Relaxed structures from a DFT study of interstitial O next to interstitial O in In2O3 (Ia-3)

They can include metastable forms and reference structures, such as a clean host or a free molecule. Learned potentials proposed many of the starting structures, and made any amorphous part.

A periodic cell (In64O98, charge +2), relaxed in HSE06:
162
Lattice="-10.1395 0 10.1395 -10.1395 0 -10.1395 0 -10.1395 -10.1395" pbc="T T T"
In -10.482 -10.123 -17.757
O -8.954 -9.049 -16.766
O -11.716 -8.95 -16.323
In -10.158 -7.627 -15.539
In -7.606 -9.801 -15.215
O -13.659 -8.951 -14.081
O -9.025 -8.58 -14.01
O -11.267 -6.643 -14.008
O -6.272 -9.022 -13.648
In -9.823 -10.129 -12.693
In -4.69 -10.07 -12.734
In -12.683 -7.622 -12.68
In -7.613 -7.604 -12.668
In -10.48 -5.092 -12.682
O -11.343 -9.029 -11.706
O -8.949 -6.186 -11.703
O -8.597 -8.925 -11.263
O -14.101 -8.56 -11.324
O -3.943 -8.568 -11.33
O -6.192 -6.649 -11.323
O -11.706 -6.298 -11.255
O -11.253 -3.519 -11.335
In -10.14 -7.605 -10.488
In -12.605 -4.778 -10.166
In -12.671 -9.798 -10.138
In -2.521 -9.795 -10.143
In -7.607 -5.414 -10.133
In -15.218 -7.596 -9.795
In -5.061 -7.599 -9.801
In -10.139 -2.525 -9.8
O -13.879 -3.11 -9.182
O -16.771 -8.953 -9.026
O -6.611 -9.029 -9.002
O -11.247 -8.569 -8.952
O -3.506 -6.255 -9.026
O -13.709 -6.124 -8.955
O -8.595 -3.878 -9.025
O -11.717 -1.199 -9.01
O -1.11 -8.57 -8.95
O -9.027 -6.643 -8.948
O -14.005 -8.975 -8.574
O -3.85 -8.996 -8.573
O -6.266 -6.22 -8.568
O -11.366 -3.952 -8.57
O -8.951 -1.115 -8.581
O -16.451 -6.235 -8.549
In -15.545 -10.128 -7.604
In -10.464 -10.137 -7.614
In -17.787 -7.649 -7.607
In -12.642 -7.594 -7.621
In -7.617 -7.612 -7.615
In -2.526 -7.589 -7.608
In -9.793 -5.07 -7.608
In -4.726 -5.072 -7.606
In -7.607 -2.529 -7.607
In -5.319 -10.01 -7.491
In -12.571 -2.522 -7.485
In -15.022 -5.316 -7.348
O -8.933 -9.038 -6.648
O -11.339 -6.171 -6.641
O -1.217 -6.198 -6.625
O -6.267 -3.959 -6.644
O -14 -1.119 -6.588
O -16.505 -4.061 -6.48
O -16.326 -8.561 -6.262
O -3.969 -6.644 -6.265
O -13.712 -3.921 -6.281
O -9.032 -3.504 -6.273
O -11.684 -8.938 -6.201
O -6.201 -8.553 -6.234
O -14.044 -6.735 -6.191
O -18.741 -6.306 -6.169
O -8.579 -6.274 -6.193
O -3.498 -3.873 -6.185
O -11.217 -1.536 -6.232
O -6.628 -1.192 -6.182
In -10.136 -7.604 -5.414
In -15.238 -2.558 -5.385
In -5.066 -2.534 -5.43
In -7.612 -9.795 -5.064
In -12.662 -5.42 -5.058
In -2.548 -5.42 -5.073
In -7.607 -4.731 -5.094
In -17.815 -4.799 -4.969
In -12.67 -0.33 -5.032
In -15.221 -7.629 -4.684
In -5.07 -7.599 -4.709
In -10.143 -2.547 -4.722
O -13.614 -8.932 -3.969
O -6.655 -6.271 -3.962
O -11.735 -3.864 -3.98
O -1.555 -3.89 -3.961
O -8.6 -1.19 -3.966
O -9.025 -8.576 -3.88
O -11.246 -6.63 -3.877
O -16.769 -6.283 -3.919
O -6.187 -3.493 -3.876
O -14.11 -1.576 -3.867
O -3.953 -1.571 -3.89
O -16.329 -3.506 -3.829
O -6.271 -9.026 -3.5
O -14.016 -6.179 -3.496
O -3.88 -6.196 -3.506
O -8.966 -3.971 -3.529
O -19.093 -3.945 -3.459
O -11.347 -1.126 -3.492
In -5.44 -5.108 -2.576
In -7.673 -2.536 -2.587
In -2.466 -2.533 -2.594
In -9.783 -10.129 -2.536
In -12.659 -7.592 -2.529
In -7.613 -7.605 -2.53
In -15.545 -5.067 -2.506
In -10.489 -5.073 -2.536
In -17.735 -2.534 -2.509
In -12.687 -2.536 -2.525
In -14.878 -0.004 -2.518
O -11.328 -9.024 -1.57
O -8.938 -6.169 -1.562
O -3.839 -4.01 -1.624
O -6.321 -1.018 -1.633
O -14.008 -3.95 -1.55
O -16.406 -1.114 -1.548
O -6.192 -6.606 -1.179
O -6.668 -3.84 -1.18
O -11.241 -3.505 -1.21
O -19.175 -1.558 -1.205
O -9.028 -1.552 -1.191
O -3.439 -1.148 -1.249
O -8.568 -8.939 -1.115
O -11.7 -6.261 -1.114
O -16.768 -3.879 -1.084
O -13.644 -1.188 -1.1
In -5.039 -2.475 -0.872
In -10.139 -7.604 -0.353
In -15.207 -2.533 -0.322
In -7.609 -5.399 0.003
In -12.673 -4.725 -0.001
In -17.743 -0.343 0.003
In -7.659 -0.29 -0.042
In -10.126 -2.558 0.332
O -5.7 -1.444 0.99
O -11.645 -1.188 1.109
O -9.034 -6.638 1.186
O -8.548 -3.873 1.165
O -5.021 -3.593 1.23
O -14.079 -3.498 1.205
O -16.323 -1.563 1.207
O -11.317 -3.96 1.553
O -8.834 -1.141 1.57
O -5.694 -2.519 1.865
In -9.831 -5.133 2.529
In -12.655 -2.539 2.533
In -7.818 -2.601 2.747
O -13.996 -1.105 3.483
O -9.153 -3.605 3.949
O -11.225 -1.561 3.858
O -6.641 -1.2 3.862
In -12.666 -0.332 5.036
In -10.156 -2.524 5.445
O -8.55 -1.209 6.163
O -11.316 -1.092 6.608

A periodic cell (In64O98, charge +1, net moment 1 μB), relaxed in HSE06:
162
Lattice="-10.1395 0 10.1395 -10.1395 0 -10.1395 0 -10.1395 -10.1395" pbc="T T T"
In -10.487 -10.119 -17.75
O -8.968 -9.036 -16.744
O -11.719 -8.941 -16.327
In -10.166 -7.609 -15.537
In -7.621 -9.802 -15.189
O -13.643 -8.933 -14.086
O -9.041 -8.569 -13.997
O -11.273 -6.634 -14.009
O -6.284 -9.02 -13.624
In -9.819 -10.124 -12.658
In -4.725 -10.111 -12.681
In -12.697 -7.584 -12.659
In -7.621 -7.6 -12.658
In -10.455 -5.071 -12.722
O -11.361 -8.981 -11.683
O -8.945 -6.175 -11.705
O -11.148 -3.387 -11.43
O -14.135 -8.626 -11.346
O -3.949 -8.555 -11.338
O -6.186 -6.635 -11.336
O -11.68 -6.194 -11.264
O -8.605 -8.933 -11.238
In -10.154 -7.584 -10.465
In -12.509 -4.496 -10.311
In -12.686 -9.803 -10.136
In -2.533 -9.801 -10.141
In -7.598 -5.41 -10.139
In -15.453 -7.844 -9.888
O -13.913 -6.278 -9.901
In -5.067 -7.602 -9.799
In -10.093 -2.496 -9.778
O -13.806 -3.195 -9.138
O -16.884 -9.042 -8.962
O -6.632 -8.94 -9.035
O -3.506 -6.267 -9.021
O -14.983 -4.035 -9.031
O -8.558 -3.877 -9.025
O -11.696 -1.188 -9.009
O -11.283 -8.584 -8.917
O -1.111 -8.563 -8.947
O -9.03 -6.638 -8.944
O -13.177 -6.086 -8.831
O -14.07 -8.958 -8.575
O -3.868 -9.03 -8.578
O -6.265 -6.186 -8.576
O -11.282 -3.91 -8.585
O -8.94 -1.114 -8.552
O -16.38 -6.338 -8.541
In -17.8 -7.631 -7.563
In -7.591 -7.612 -7.612
In -2.54 -7.6 -7.607
In -9.794 -5.083 -7.61
In -4.727 -5.073 -7.607
In -7.603 -2.549 -7.597
In -12.655 -7.77 -7.464
In -12.583 -2.53 -7.498
In -15.074 -5.222 -7.324
O -8.933 -9.03 -6.646
O -11.346 -6.215 -6.631
O -1.203 -6.183 -6.634
O -6.266 -3.962 -6.642
O -13.998 -1.137 -6.615
O -16.487 -3.965 -6.527
O -6.171 -8.588 -6.276
O -3.959 -6.63 -6.257
O -9.038 -3.514 -6.267
O -16.341 -8.581 -6.24
O -14.088 -6.72 -6.246
O -18.737 -6.268 -6.159
O -8.567 -6.269 -6.194
O -13.682 -3.924 -6.225
O -3.508 -3.867 -6.188
O -11.222 -1.537 -6.227
O -6.647 -1.204 -6.168
O -11.645 -8.994 -6.118
In -10.104 -7.595 -5.403
In -15.219 -2.522 -5.391
In -5.076 -2.543 -5.424
In -7.59 -9.805 -5.085
In -12.653 -5.421 -5.059
In -2.544 -5.407 -5.074
In -7.605 -4.727 -5.079
In -17.798 -4.729 -5.02
In -12.671 -0.323 -5.048
In -15.235 -7.63 -4.677
In -5.074 -7.608 -4.73
In -10.135 -2.537 -4.71
O -13.642 -8.94 -3.962
O -6.636 -6.263 -3.964
O -11.719 -3.865 -3.969
O -1.558 -3.869 -3.976
O -8.599 -1.188 -3.953
O -9.019 -8.58 -3.885
O -11.245 -6.635 -3.873
O -16.782 -6.262 -3.947
O -6.195 -3.498 -3.893
O -14.086 -1.57 -3.872
O -3.973 -1.546 -3.904
O -16.311 -3.497 -3.848
O -6.267 -9.029 -3.514
O -14.015 -6.183 -3.522
O -3.884 -6.18 -3.488
O -8.961 -3.965 -3.518
O -19.081 -3.932 -3.502
O -11.345 -1.105 -3.481
In -7.631 -7.597 -2.564
In -7.641 -2.534 -2.565
In -2.533 -2.483 -2.601
In -14.87 -0.022 -2.557
In -9.787 -10.133 -2.542
In -12.666 -7.605 -2.533
In -15.548 -5.069 -2.527
In -10.486 -5.072 -2.528
In -5.42 -5.061 -2.546
In -17.727 -2.526 -2.535
In -12.672 -2.538 -2.522
O -11.326 -9.03 -1.568
O -8.956 -6.184 -1.562
O -14.007 -3.964 -1.562
O -3.871 -3.876 -1.633
O -16.394 -1.114 -1.558
O -6.309 -1.078 -1.621
O -6.239 -6.653 -1.205
O -6.681 -3.887 -1.191
O -11.249 -3.511 -1.2
O -19.148 -1.556 -1.204
O -9.038 -1.557 -1.197
O -3.509 -1.157 -1.165
O -8.558 -8.945 -1.117
O -11.708 -6.269 -1.116
O -16.772 -3.872 -1.111
O -13.641 -1.206 -1.105
In -5.155 -2.48 -0.476
In -10.132 -7.605 -0.345
In -15.203 -2.545 -0.336
In -7.591 -5.414 0.002
In -12.671 -4.736 0
In -17.766 -0.393 -0.011
In -7.62 -0.327 -0.004
In -10.134 -2.545 0.336
O -8.546 -3.887 1.115
O -11.703 -1.191 1.111
O -9.013 -6.633 1.201
O -14.085 -3.513 1.196
O -16.318 -1.584 1.203
O -6.18 -1.544 1.153
O -11.322 -3.955 1.553
O -8.936 -1.134 1.559
In -9.801 -5.069 2.541
In -12.672 -2.543 2.524
In -7.588 -2.544 2.514
In -10.453 -0.034 2.536
In -5.394 -0.014 2.515
In -15.578 -0.022 2.569
O -14.009 -1.1 3.483
O -9.042 -3.499 3.862
O -11.263 -1.577 3.859
O -6.622 -1.207 3.93
In -12.683 -0.364 5.071
In -10.133 -2.521 5.393
O -8.562 -1.193 6.177
O -11.321 -1.095 6.606

A periodic cell (In64O98), relaxed in HSE06:
162
Lattice="-10.1395 0 10.1395 -10.1395 0 -10.1395 0 -10.1395 -10.1395" pbc="T T T"
In -10.484 -10.121 -17.758
O -8.965 -9.034 -16.756
O -11.715 -8.942 -16.331
In -10.165 -7.606 -15.541
In -7.617 -9.799 -15.2
O -13.644 -8.933 -14.097
O -9.037 -8.571 -14.005
O -11.276 -6.639 -14.015
O -6.281 -9.02 -13.631
In -9.822 -10.124 -12.668
In -4.723 -10.114 -12.686
In -7.614 -7.597 -12.664
In -10.455 -5.07 -12.713
In -12.705 -7.584 -12.637
O -11.36 -9 -11.69
O -8.919 -6.168 -11.712
O -14.143 -8.654 -11.371
O -11.207 -3.436 -11.396
O -8.6 -8.931 -11.251
O -3.954 -8.556 -11.33
O -6.18 -6.634 -11.334
O -11.625 -6.221 -11.287
In -10.144 -7.588 -10.474
In -12.584 -4.614 -10.275
In -12.693 -9.798 -10.139
In -2.538 -9.804 -10.138
In -7.595 -5.409 -10.138
In -15.379 -7.758 -9.885
O -13.93 -6.249 -9.938
In -5.067 -7.597 -9.795
In -10.117 -2.516 -9.791
O -13.784 -3.162 -9.147
O -16.845 -9.013 -8.996
O -6.639 -8.919 -9.038
O -3.504 -6.262 -9.017
O -8.553 -3.874 -9.028
O -15.05 -3.848 -8.961
O -11.686 -1.179 -9.012
O -11.26 -8.587 -8.934
O -1.118 -8.561 -8.948
O -9.025 -6.634 -8.945
O -14.046 -8.965 -8.58
O -3.871 -9.025 -8.574
O -6.261 -6.177 -8.572
O -13.311 -6 -8.647
O -11.278 -3.917 -8.586
O -8.939 -1.114 -8.567
O -16.421 -6.309 -8.537
In -17.792 -7.63 -7.58
In -7.592 -7.605 -7.609
In -2.539 -7.598 -7.605
In -9.794 -5.077 -7.61
In -4.724 -5.068 -7.603
In -7.602 -2.54 -7.606
In -12.64 -7.695 -7.524
In -12.577 -2.54 -7.506
In -14.998 -5.238 -7.4
O -8.933 -9.029 -6.644
O -11.317 -6.195 -6.599
O -1.206 -6.179 -6.637
O -6.262 -3.953 -6.646
O -13.997 -1.133 -6.623
O -16.459 -3.993 -6.542
O -6.171 -8.59 -6.277
O -3.96 -6.63 -6.256
O -9.03 -3.507 -6.268
O -11.664 -8.973 -6.15
O -16.341 -8.581 -6.247
O -14.075 -6.724 -6.188
O -18.741 -6.272 -6.161
O -8.558 -6.268 -6.194
O -13.662 -3.912 -6.21
O -3.505 -3.868 -6.184
O -11.219 -1.537 -6.232
O -6.644 -1.196 -6.18
In -10.114 -7.596 -5.405
In -15.209 -2.545 -5.408
In -5.076 -2.535 -5.424
In -7.594 -9.812 -5.091
In -2.544 -5.411 -5.066
In -7.601 -4.724 -5.083
In -12.677 -0.325 -5.056
In -12.663 -5.427 -5.049
In -17.779 -4.732 -5.038
In -15.23 -7.627 -4.677
In -5.074 -7.611 -4.728
In -10.139 -2.541 -4.715
O -13.638 -8.944 -3.95
O -6.637 -6.266 -3.973
O -11.719 -3.87 -3.959
O -1.555 -3.87 -3.977
O -8.6 -1.187 -3.962
O -9.027 -8.586 -3.888
O -11.247 -6.642 -3.859
O -16.78 -6.263 -3.946
O -6.201 -3.496 -3.899
O -14.089 -1.575 -3.878
O -3.966 -1.546 -3.908
O -16.31 -3.498 -3.85
O -6.275 -9.036 -3.523
O -14.014 -6.183 -3.488
O -3.885 -6.183 -3.483
O -8.965 -3.966 -3.522
O -19.079 -3.938 -3.509
O -11.346 -1.11 -3.491
In -7.637 -7.603 -2.568
In -7.647 -2.532 -2.569
In -2.537 -2.499 -2.584
In -14.875 -0.028 -2.564
In -12.671 -7.604 -2.522
In -15.549 -5.067 -2.525
In -10.489 -5.073 -2.526
In -5.429 -5.067 -2.536
In -17.73 -2.531 -2.538
In -12.674 -2.538 -2.523
O -11.332 -9.032 -1.565
O -8.965 -6.189 -1.565
O -14.007 -3.963 -1.557
O -3.901 -3.867 -1.647
O -16.401 -1.119 -1.566
O -6.317 -1.074 -1.634
O -6.262 -6.656 -1.227
O -6.704 -3.885 -1.194
O -11.247 -3.508 -1.196
O -19.158 -1.569 -1.206
O -9.044 -1.551 -1.2
O -3.515 -1.149 -1.169
O -8.572 -8.953 -1.123
O -11.712 -6.267 -1.106
O -16.769 -3.87 -1.11
O -13.64 -1.217 -1.105
In -5.164 -2.475 -0.487
In -10.138 -7.606 -0.346
In -15.203 -2.542 -0.338
In -7.59 -5.42 0.004
In -12.671 -4.73 0.004
In -17.759 -0.379 -0.014
In -7.628 -0.316 -0.004
In -10.133 -2.539 0.341
O -8.548 -3.885 1.112
O -6.2 -1.496 1.137
O -11.709 -1.191 1.11
O -9.031 -6.633 1.198
O -14.086 -3.509 1.198
O -16.315 -1.576 1.197
O -11.323 -3.952 1.559
O -8.941 -1.134 1.563
In -9.797 -5.068 2.541
In -7.561 -2.558 2.502
In -12.673 -2.537 2.527
In -15.566 -0.003 2.549
In -10.462 -0.022 2.531
In -5.397 -0.01 2.515
O -14.012 -1.101 3.482
O -9.031 -3.497 3.857
O -11.262 -1.57 3.862
O -6.618 -1.216 3.928
In -12.68 -0.35 5.064
In -10.133 -2.526 5.39
O -8.566 -1.196 6.174
O -11.325 -1.103 6.61
In -9.794 0 7.598

A periodic cell (In64O98, charge -2), relaxed in HSE06:
162
Lattice="-10.1395 0 10.1395 -10.1395 0 -10.1395 0 -10.1395 -10.1395" pbc="T T T"
In -10.459 -10.127 -17.755
O -8.926 -9.023 -16.771
O -11.674 -8.904 -16.294
In -10.131 -7.597 -15.544
In -7.596 -9.795 -15.209
O -13.644 -8.944 -14.093
O -9.016 -8.571 -14.008
O -11.249 -6.625 -14.023
O -6.256 -9.017 -13.655
In -4.705 -10.136 -12.71
In -12.672 -7.639 -12.704
In -7.594 -7.617 -12.663
In -10.48 -5.066 -12.663
O -11.33 -9.046 -11.705
O -8.947 -6.189 -11.696
O -8.576 -8.951 -11.259
O -14.106 -8.596 -11.345
O -3.965 -8.56 -11.307
O -6.184 -6.633 -11.33
O -11.722 -6.319 -11.33
O -11.269 -3.519 -11.321
In -10.137 -7.6 -10.481
In -12.849 -4.853 -10.316
In -12.689 -9.789 -10.138
In -7.597 -5.43 -10.127
In -2.667 -9.863 -10.042
In -15.244 -7.646 -9.803
In -5.052 -7.567 -9.77
In -10.106 -2.528 -9.817
O -13.715 -6.376 -9.079
O -11.515 -1.133 -9.096
O -16.783 -8.955 -9.018
O -6.618 -8.995 -9.043
O -11.259 -8.551 -8.954
O -3.486 -6.171 -9.015
O -8.579 -3.907 -9.012
O -14.097 -3.705 -9.005
O -1.145 -8.553 -8.924
O -8.943 -6.72 -8.941
O -11.324 -4.886 -8.89
O -14.01 -9.048 -8.567
O -16.442 -6.188 -8.569
O -6.255 -6.179 -8.559
O -8.871 -1.109 -8.559
O -3.924 -8.75 -8.434
O -11.211 -3.601 -8.208
In -12.91 -2.295 -7.76
In -10.509 -10.124 -7.605
In -7.552 -7.673 -7.599
In -17.752 -7.601 -7.606
In -12.658 -7.564 -7.63
In -2.507 -7.536 -7.577
In -14.886 -5.084 -7.608
In -4.713 -5.051 -7.605
In -7.597 -2.541 -7.608
In -9.681 -5.163 -7.549
O -8.954 -9.037 -6.62
O -11.288 -6.206 -6.561
O -1.193 -6.141 -6.613
O -16.433 -3.984 -6.613
O -6.256 -3.951 -6.645
O -14.052 -1.031 -6.417
O -16.313 -8.561 -6.266
O -6.173 -8.604 -6.256
O -14.077 -6.619 -6.277
O -11.267 -1.515 -6.284
O -11.72 -8.938 -6.202
O -3.961 -6.58 -6.221
O -18.72 -6.27 -6.181
O -8.511 -6.309 -6.15
O -3.493 -3.857 -6.184
O -13.677 -3.832 -6.219
O -8.979 -3.526 -6.242
O -6.633 -1.186 -6.19
In -10.139 -7.626 -5.381
In -15.216 -2.532 -5.384
In -5.072 -2.532 -5.437
In -7.575 -9.816 -5.091
In -12.672 -5.37 -5.095
In -17.748 -4.739 -5.066
In -2.55 -5.398 -5.046
In -7.592 -4.723 -5.047
In -12.636 -0.323 -5.041
In -10.152 -2.53 -4.77
In -15.195 -7.592 -4.734
In -5.076 -7.61 -4.736
O -13.636 -8.923 -3.971
O -11.704 -3.866 -3.961
O -1.544 -3.872 -3.964
O -3.947 -1.562 -3.965
O -8.568 -1.197 -3.962
O -9.012 -8.589 -3.868
O -11.259 -6.635 -3.854
O -16.778 -6.272 -3.948
O -6.635 -6.266 -3.94
O -16.329 -3.515 -3.86
O -6.192 -3.495 -3.892
O -14.106 -1.59 -3.8
O -6.26 -9.029 -3.497
O -14.012 -6.173 -3.514
O -3.884 -6.185 -3.475
O -19.082 -3.96 -3.502
O -8.954 -3.945 -3.498
O -11.323 -1.121 -3.497
In -2.503 -2.527 -2.595
In -9.809 -10.131 -2.526
In -12.672 -7.612 -2.51
In -7.607 -7.616 -2.527
In -15.55 -5.074 -2.53
In -10.481 -5.074 -2.537
In -5.443 -5.054 -2.528
In -17.739 -2.538 -2.538
In -12.673 -2.533 -2.529
In -7.586 -2.535 -2.517
In -14.867 -0.013 -2.533
In -9.787 -0.009 -2.538
O -11.333 -9.014 -1.56
O -8.954 -6.201 -1.564
O -14.02 -3.957 -1.564
O -3.911 -3.894 -1.64
O -16.406 -1.119 -1.562
O -6.237 -1.102 -1.577
O -3.379 -1.129 -1.377
O -6.195 -6.651 -1.191
O -11.256 -3.493 -1.2
O -19.15 -1.573 -1.214
O -9.037 -1.572 -1.205
O -8.567 -8.956 -1.106
O -11.71 -6.245 -1.112
O -16.78 -3.88 -1.106
O -6.642 -3.886 -1.127
O -13.642 -1.201 -1.097
In -10.173 -7.628 -0.337
In -15.207 -2.532 -0.346
In -4.98 -2.394 -0.265
In -7.614 -5.402 -0.006
In -12.672 -4.698 -0.005
In -17.738 -0.352 0.001
In -7.636 -0.371 0.003
In -10.159 -2.523 0.347
O -8.638 -3.908 1.11
O -6.463 -1.723 1.129
O -11.736 -1.182 1.105
O -4 -1.08 1.096
O -9.042 -6.657 1.193
O -14.103 -3.467 1.196
O -16.31 -1.57 1.192
O -11.351 -3.938 1.567
O -9.033 -1.113 1.576
In -5.335 -0.087 2.414
In -9.814 -5.081 2.517
In -12.682 -2.52 2.526
In -15.551 -0.001 2.53
In -7.671 -2.561 2.559
O -14.016 -1.107 3.472
O -9.056 -3.529 3.884
O -11.26 -1.566 3.862
O -6.641 -1.22 3.921
In -12.682 -0.336 5.043
In -10.126 -2.518 5.402
O -8.549 -1.199 6.181
O -11.296 -1.097 6.577

A periodic cell (In64O98, charge +2), relaxed in DD-r2SCAN (23.2% exact exchange):
162
Lattice="-10.079 0 10.079 -10.079 0 -10.079 0 -10.079 -10.079" pbc="T T T"
In -10.42 -10.063 -17.652
O -8.901 -8.997 -16.666
O -11.65 -8.893 -16.224
In -10.099 -7.581 -15.446
In -7.562 -9.741 -15.125
O -13.578 -8.896 -14.001
O -8.975 -8.527 -13.924
O -11.197 -6.603 -13.922
O -6.238 -8.971 -13.567
In -4.664 -10.012 -12.656
In -9.765 -10.068 -12.616
In -12.608 -7.576 -12.605
In -7.568 -7.559 -12.593
In -10.42 -5.062 -12.605
O -11.278 -8.977 -11.636
O -8.895 -6.146 -11.634
O -14.02 -8.508 -11.259
O -3.924 -8.516 -11.266
O -6.154 -6.609 -11.258
O -11.185 -3.497 -11.269
O -8.545 -8.87 -11.192
O -11.639 -6.262 -11.184
In -10.08 -7.559 -10.425
In -12.597 -9.74 -10.077
In -2.507 -9.737 -10.083
In -7.562 -5.38 -10.073
In -12.533 -4.748 -10.105
In -5.032 -7.553 -9.743
In -15.129 -7.549 -9.738
In -10.079 -2.509 -9.742
O -13.797 -3.092 -9.126
O -6.57 -8.97 -8.95
O -16.672 -8.897 -8.975
O -3.485 -6.219 -8.976
O -8.543 -3.851 -8.974
O -11.65 -1.195 -8.958
O -11.178 -8.517 -8.897
O -1.101 -8.518 -8.895
O -8.976 -6.603 -8.893
O -13.632 -6.087 -8.902
O -13.92 -8.923 -8.524
O -3.825 -8.946 -8.523
O -16.358 -6.193 -8.501
O -6.231 -6.177 -8.518
O -11.299 -3.931 -8.519
O -8.897 -1.105 -8.53
In -15.452 -10.066 -7.559
In -10.401 -10.076 -7.57
In -17.684 -7.603 -7.565
In -7.571 -7.565 -7.569
In -12.567 -7.547 -7.576
In -2.511 -7.543 -7.565
In -9.734 -5.039 -7.563
In -4.699 -5.04 -7.562
In -7.562 -2.512 -7.562
In -5.288 -9.951 -7.447
In -12.496 -2.508 -7.44
In -14.938 -5.285 -7.304
O -8.878 -8.986 -6.609
O -1.212 -6.158 -6.586
O -11.273 -6.13 -6.603
O -6.232 -3.936 -6.604
O -13.915 -1.113 -6.552
O -16.412 -4.039 -6.443
O -11.614 -8.882 -6.162
O -16.227 -8.507 -6.229
O -6.163 -8.499 -6.199
O -13.96 -6.697 -6.156
O -3.949 -6.604 -6.231
O -8.528 -6.237 -6.154
O -13.633 -3.897 -6.246
O -8.981 -3.481 -6.238
O -11.148 -1.524 -6.196
O -18.629 -6.271 -6.13
O -3.477 -3.847 -6.146
O -6.589 -1.185 -6.142
In -10.076 -7.558 -5.383
In -15.148 -2.543 -5.354
In -5.036 -2.518 -5.397
In -7.562 -4.701 -5.063
In -7.566 -9.735 -5.035
In -12.588 -5.387 -5.03
In -2.533 -5.386 -5.043
In -12.595 -0.327 -5.003
In -17.713 -4.771 -4.938
In -15.131 -7.583 -4.657
In -5.04 -7.552 -4.682
In -10.082 -2.529 -4.694
O -11.667 -3.838 -3.962
O -13.533 -8.877 -3.947
O -8.974 -8.524 -3.856
O -11.177 -6.59 -3.853
O -16.67 -6.247 -3.899
O -6.616 -6.233 -3.942
O -1.548 -3.865 -3.939
O -3.933 -1.562 -3.862
O -8.548 -1.183 -3.944
O -16.231 -3.484 -3.806
O -6.147 -3.47 -3.849
O -14.03 -1.566 -3.845
O -6.236 -8.974 -3.479
O -3.855 -6.155 -3.486
O -13.93 -6.138 -3.475
O -8.91 -3.948 -3.508
O -11.281 -1.116 -3.471
O -18.98 -3.922 -3.435
In -5.407 -5.076 -2.56
In -7.626 -2.519 -2.57
In -2.453 -2.517 -2.576
In -9.726 -10.068 -2.523
In -7.568 -7.558 -2.515
In -12.585 -7.546 -2.515
In -15.452 -5.037 -2.492
In -10.427 -5.042 -2.523
In -17.63 -2.517 -2.494
In -12.612 -2.52 -2.511
In -14.79 -0.003 -2.504
O -11.264 -8.972 -1.562
O -8.883 -6.128 -1.554
O -3.815 -3.989 -1.612
O -6.285 -1.01 -1.62
O -13.924 -3.929 -1.542
O -16.311 -1.104 -1.54
O -6.152 -6.567 -1.176
O -6.629 -3.814 -1.167
O -11.172 -3.482 -1.206
O -19.065 -1.548 -1.2
O -8.977 -1.542 -1.185
O -3.42 -1.143 -1.235
O -8.517 -8.882 -1.106
O -11.632 -6.224 -1.106
O -16.669 -3.853 -1.076
O -13.563 -1.183 -1.092
In -5.01 -2.462 -0.858
In -10.079 -7.558 -0.352
In -15.117 -2.517 -0.321
In -7.564 -5.365 0.002
In -12.598 -4.696 -0.002
In -17.638 -0.34 0.003
In -7.612 -0.289 -0.039
In -10.065 -2.542 0.33
O -5.676 -1.433 0.988
O -11.577 -1.183 1.099
O -8.985 -6.597 1.18
O -8.494 -3.845 1.156
O -5.001 -3.575 1.224
O -13.998 -3.475 1.199
O -16.223 -1.552 1.202
O -11.251 -3.938 1.543
O -8.781 -1.13 1.562
O -5.662 -2.508 1.863
In -9.772 -5.102 2.514
In -12.579 -2.523 2.517
In -7.772 -2.583 2.731
O -13.911 -1.094 3.463
O -11.154 -1.551 3.833
O -6.601 -1.191 3.841
O -9.103 -3.585 3.925
In -12.59 -0.328 5.007
In -10.098 -2.508 5.414
O -8.499 -1.204 6.122
O -11.253 -1.082 6.57
